Relaxed surfaces of Cs5ScWB2O10 (P21)

Miller indices refer to the conventional cell with roughly a = 8.1 Å, b = 7.4 Å, c = 15.7 Å, beta = 87.9°. A slab's termination, or an adsorbate's site, needn't be the most stable one. Unless it was free, the lattice is the bulk crystal's, which may come from another functional.

A (001) slab (4 B, 10 Cs, 20 O, 2 Sc and 2 W atoms), relaxed in r2SCAN with the first 14 atoms held:
38
Lattice="7.2788 0 0 0 7.9558 0 0 0 30.8882" pbc="T T F"
B 6.604 4.679 12.692
O 0.311 5.631 12.7
O 5.313 1.162 13.096
O 5.496 4.642 13.489
B 4.098 1.069 13.81
O 3.411 2.291 13.856
O 3.643 7.898 14.383
Cs 2.67 5.169 14.593
Cs 6.314 6.976 15.085
Cs 3.311 1.392 16.875
O 0.58 5.2 17.107
O 0.528 0.085 17.788
O 2.974 6.533 17.999
W 1.211 6.443 18.209
Cs 2.59 0.895 8.267
Cs 6.31 2.869 8.788
O 7.237 0.154 9.056
O 6.975 5.726 9.542
B 0.406 6.928 9.503
O 1.862 3.336 9.758
O 1.696 6.786 10.113
O 3.94 2.325 10.557
B 2.96 3.285 10.572
Sc 1.083 4.977 10.853
Cs 4.668 6.952 11.067
O 3.052 4.26 11.578
O 6.695 3.683 11.7
Cs 1.005 1.009 12.211
Sc 4.713 3.016 12.421
Cs 0.278 2.785 19.059
O 4.573 2.932 19.271
O 0.781 5.969 19.886
Cs 4.729 5.928 20.21
O 2.554 1.423 20.736
W 4.175 2.18 20.842
O 5.429 0.95 21.211
O 4.199 3.486 22.026
Cs 0.659 7.81 22.138

A (102) slab (8 B, 20 Cs, 40 O, 4 Sc and 4 W atoms), relaxed in r2SCAN with the first 26 atoms held:
76
Lattice="7.2788 0 0 0 22.4991 0 0 0 27.943" pbc="T T F"
O 1.674 0.255 12.124
O 0.004 2.028 12.121
O 4.22 5.862 12.197
Cs 2.675 3.173 12.305
B 6.604 19.477 12.325
O 0.876 9.64 12.432
O 0.528 12.617 12.51
Cs 3.815 8.813 12.682
Cs 3.311 14.18 12.827
O 5.496 18.874 12.847
Cs 4.658 22.213 12.84
O 0.311 20.127 13.02
Cs 6.309 4.062 13.953
Cs 2.67 18.437 13.99
O 3.951 2.372 14.923
Cs 1.018 0.286 15.103
O 1.857 3.625 15.096
Cs 6.951 8.319 15.116
Cs 0.176 13.686 15.261
O 4.168 9.882 15.433
O 4.515 12.859 15.511
B 2.965 3.023 15.618
Cs 6.314 19.326 15.638
O 0.58 16.637 15.746
O 3.643 20.471 15.822
O 5.313 22.244 15.819
Cs 6.335 20.94 8.352
O 4.013 19.445 9.2
O 1.817 20.553 9.328
Cs 6.62 2.754 9.434
O 4.172 4.479 9.65
Cs 0.403 8.155 9.645
Cs 6.044 13.553 9.597
Cs 1.108 17.199 9.665
O 4.701 7.427 9.819
B 2.963 20.022 9.849
O 0.504 11.119 9.997
O 3.737 14.94 10.133
O 5.432 16.711 10.154
B 4.195 16.136 10.51
W 4.912 5.821 10.558
O 6.667 5.491 10.66
O 7.058 0.025 10.767
Sc 4.741 18.498 10.921
O 6.716 19.507 10.92
O 3.03 19.988 11.27
Sc 1.111 20.971 11.267
O 3.445 16.986 11.368
W 1.198 11.213 11.633
O 2.959 11.411 11.556
B 0.462 0.837 11.693
W 4.838 11.286 16.31
B 4.101 21.662 16.25
O 6.598 11.088 16.387
O 7.084 5.513 16.575
Sc 4.75 1.528 16.676
O 6.669 2.511 16.673
O 3.076 2.992 17.023
Sc 1.102 4.001 17.022
O 3.419 22.474 17.176
O 3.027 17.008 17.283
B 0.555 6.363 17.433
W 1.273 16.678 17.385
O 1.792 5.788 17.789
O 0.098 7.559 17.81
O 4.143 11.38 17.946
B 6.602 2.477 18.094
O 1.061 15.072 18.124
Cs 4.747 5.3 18.278
Cs 2.404 8.946 18.346
Cs 4.042 14.344 18.298
O 0.533 18.02 18.293
Cs 2.981 19.745 18.509
O 5.456 1.946 18.615
O 0.373 3.054 18.743
Cs 2.695 1.559 19.591
